Relaxed surfaces of MgBe5N4 (R3m)

Miller indices refer to the conventional cell with roughly a = 2.9 Å, c = 29.3 Å. A slab's termination, or an adsorbate's site, needn't be the most stable one. Unless it was free, the lattice is the bulk crystal's, which may come from another functional.

A (01-15) slab (25 Be, 5 Mg and 20 N atoms), relaxed in r2SCAN with the first 15 atoms held:
50
Lattice="2.9011 0 0 1.4505 10.7566 0 0 0 25.1931" pbc="T T F"
Be 2.901 9.4 10.77
Be 1.451 3.705 11.09
Be 2.901 7.509 11.788
Be 1.451 1.772 12.091
Be 1.451 10.479 12.135
N 1.451 6.838 12.414
N 2.901 9.266 12.531
Mg 2.901 5.081 12.581
N 2.901 1.166 12.745
N 1.451 3.57 12.851
Be 1.451 8.422 13.084
Be 2.901 2.727 13.405
Be 1.451 6.531 14.103
Be 2.901 0.793 14.406
Be 2.901 9.501 14.449
Be 2.901 9.566 7.342
Be 1.451 3.878 7.619
Be 2.901 1.59 7.729
N 1.451 8.854 7.683
Mg 2.901 7.034 7.833
N 1.451 0.477 7.933
N 2.901 3.17 7.896
N 1.451 5.524 8.141
Be 1.451 10.416 8.505
Be 2.901 4.782 8.75
Be 1.451 8.49 9.451
Be 2.901 2.826 9.802
Be 1.451 0.677 9.877
N 2.901 7.818 10.018
N 1.451 10.242 10.189
Mg 1.451 6.097 10.297
N 1.451 2.171 10.355
N 2.901 4.526 10.448
N 2.901 5.846 14.673
N 1.451 8.282 14.718
N 1.451 0.195 15.036
Mg 1.451 4.103 14.952
N 2.901 2.581 15.139
Be 2.901 7.541 15.424
Be 1.451 1.757 15.752
Be 2.901 5.531 16.375
Be 2.901 10.472 16.709
N 1.451 4.895 16.992
N 2.901 7.31 17.184
Be 1.451 8.511 17.339
Mg 2.901 3.213 17.357
N 1.451 10.034 17.395
N 1.451 1.668 17.526
Be 1.451 6.42 17.524
Be 2.901 0.831 17.823

A (11-20) slab (40 Be, 8 Mg and 32 N atoms), relaxed in r2SCAN:
80
Lattice="5.0248 0 0 1.6749 9.9081 0 0 0 24.4738" pbc="T T F"
Be 2.857 3.8 7.129
N 1.655 4.821 7.094
Mg 3.362 8.416 7.095
N 0.065 0.086 7.208
Be 1.53 6.441 7.247
N 4.983 6.945 7.158
Be 5.114 1.738 7.33
N 3.503 2.287 7.342
Be 5.099 5.219 7.256
Be 3.554 0.601 7.355
N 4.05 4.71 8.458
Be 4.109 6.502 8.547
N 2.467 7.055 8.517
Mg 5.837 8.383 8.46
N 4.205 9.888 8.55
Be 2.47 1.81 8.622
Be 2.396 5.141 8.631
Be 0.855 0.378 8.658
Be 4.29 3.109 8.682
N 0.824 2.222 8.79
Be 3.343 0.345 10.049
N 4.933 6.986 10.035
Mg 3.294 8.323 10.045
Be 5.014 1.639 10.15
N 3.348 2.221 10.13
Be 1.559 3.19 10.064
N 1.578 4.788 10.051
Be 4.928 5.105 10.055
Be 1.558 6.478 10.081
N 1.661 9.822 10.1
Be 0.823 0.295 11.539
Be 2.483 1.665 11.513
N 0.827 2.224 11.548
Be 4.061 3.17 11.513
N 4.094 4.76 11.491
Be 2.418 5.073 11.517
Be 4.09 6.458 11.509
N 2.426 7.014 11.501
Mg 5.793 8.318 11.488
N 4.162 9.829 11.492
Be 3.335 0.295 12.935
N 3.339 2.224 12.925
Be 4.995 1.665 12.96
Be 1.549 3.17 12.961
N 1.581 4.76 12.983
Be 4.93 5.073 12.957
Be 1.578 6.458 12.965
N 4.939 7.014 12.973
Mg 3.28 8.318 12.986
N 6.675 9.829 12.982
Be 2.501 1.639 14.324
N 0.836 2.221 14.344
Be 0.831 0.345 14.425
Be 4.071 3.19 14.41
N 4.09 4.788 14.423
Be 2.416 5.105 14.419
Be 4.07 6.478 14.392
N 2.421 6.986 14.438
Mg 5.806 8.323 14.429
N 4.174 9.822 14.374
N 3.337 2.222 15.683
Be 3.367 0.378 15.816
Be 1.778 3.109 15.792
Be 4.908 5.141 15.843
Be 4.982 1.81 15.852
Be 1.596 6.502 15.927
N 1.693 9.888 15.924
N 1.538 4.71 16.016
N 4.98 7.055 15.956
Mg 3.325 8.383 16.014
Be 1.042 0.601 17.119
Be 2.601 1.738 17.144
N 0.99 2.287 17.132
Be 2.587 5.219 17.218
Be 4.042 6.441 17.227
N 2.578 0.086 17.266
Be 5.369 3.8 17.345
N 2.471 6.945 17.315
N 4.168 4.821 17.38
Mg 5.874 8.416 17.378

A (01-18) slab (25 Be, 5 Mg and 20 N atoms), relaxed in r2SCAN with the first 20 atoms held:
50
Lattice="2.9011 0 0 0 11.9607 0 0 0 25.3868" pbc="T T F"
Be 0 7.75 10.689
N 0 11.25 11.034
Be 0 5.697 11.323
N 1.451 1.627 11.603
Mg 0 3.162 11.63
N 1.451 4.918 11.807
Be 0 0.694 11.983
Be 1.451 8.544 12.237
N 0 7.278 12.391
Be 0 10.563 12.591
Be 1.451 6.343 12.77
N 1.451 9.843 13.115
Be 1.451 4.29 13.404
N 0 0.22 13.684
Mg 1.451 1.755 13.711
N 0 3.511 13.888
Be 1.451 11.247 14.064
Be 0 7.137 14.318
N 1.451 5.87 14.472
Be 1.451 9.156 14.672
Be 0 7.64 7.262
N 1.451 7.699 7.617
Be 1.451 9.198 8.377
N 0 10.205 8.389
Be 1.451 11.222 8.353
Be 0 1.507 8.698
N 1.451 0.785 8.873
Be 1.451 7.035 9.203
N 0 3.023 9.504
Mg 1.451 4.602 9.495
N 0 6.269 9.723
Be 1.451 2.181 9.924
Be 0 9.901 10.103
N 1.451 8.651 10.373
Be 1.451 0.026 10.555
Be 0 4.989 14.886
N 0 8.479 15.235
Be 0 2.882 15.455
Mg 0 0.468 15.826
N 1.451 2.085 15.945
N 1.451 10.822 15.951
Be 0 9.848 16.184
N 0 4.398 16.597
Be 0 7.572 16.684
Be 1.451 3.472 16.779
Be 1.451 5.554 16.808
N 1.451 7.026 17.294
Mg 1.451 10.638 18.026
Be 1.451 8.339 18.149
N 0 9.28 18.081

A (10-11) slab (25 Be, 5 Mg and 20 N atoms), relaxed in r2SCAN with the first 18 atoms held:
50
Lattice="2.9011 0 0 -1.4505 9.9435 0 0 0 26.4333" pbc="T T F"
Be 1.451 1.919 11.057
N 1.451 0.205 11.202
Be 0 6.759 11.488
N 0 5.07 11.631
Be 0 3.508 11.763
Mg 1.451 8.67 12.167
N 1.451 2.62 12.678
Be 1.451 0.719 12.839
N 0 7.459 13.11
Be 0 5.514 13.274
Be 0 2.13 13.56
N 0 0.416 13.705
Be 1.451 6.971 13.992
N 1.451 5.282 14.134
Be 1.451 3.72 14.266
Mg 0 8.882 14.67
N 0 2.831 15.182
Be 0 0.93 15.343
Mg 1.451 8.094 7.315
Be 0 2.315 7.356
N 1.451 2.192 7.665
N 0 6.943 8.136
Be 1.451 0.619 8.207
Be 0 5.244 8.472
N 1.451 9.791 8.593
N 1.451 4.804 9.055
Be 1.451 6.548 9.054
Be 1.451 3.123 9.259
Mg 0 8.517 9.702
Be 0 0.631 10.3
N 0 2.435 10.264
N 1.451 7.225 10.601
Be 1.451 5.264 10.807
N 1.451 7.602 15.624
Be 1.451 5.87 15.727
N 1.451 0.609 16.143
Be 1.451 2.255 16.141
Be 0 3.867 16.571
Be 0 7.306 16.633
N 0 5.485 16.747
Mg 1.451 9.584 17.467
N 1.451 3.259 17.564
Be 1.451 5.067 17.77
N 0 8.109 18.175
Be 0 2.554 18.282
Be 1.451 7.472 18.656
N 0 1.199 19.147
N 1.451 5.864 19.291
Be 1.451 0.983 19.47
Be 0 5.88 19.622
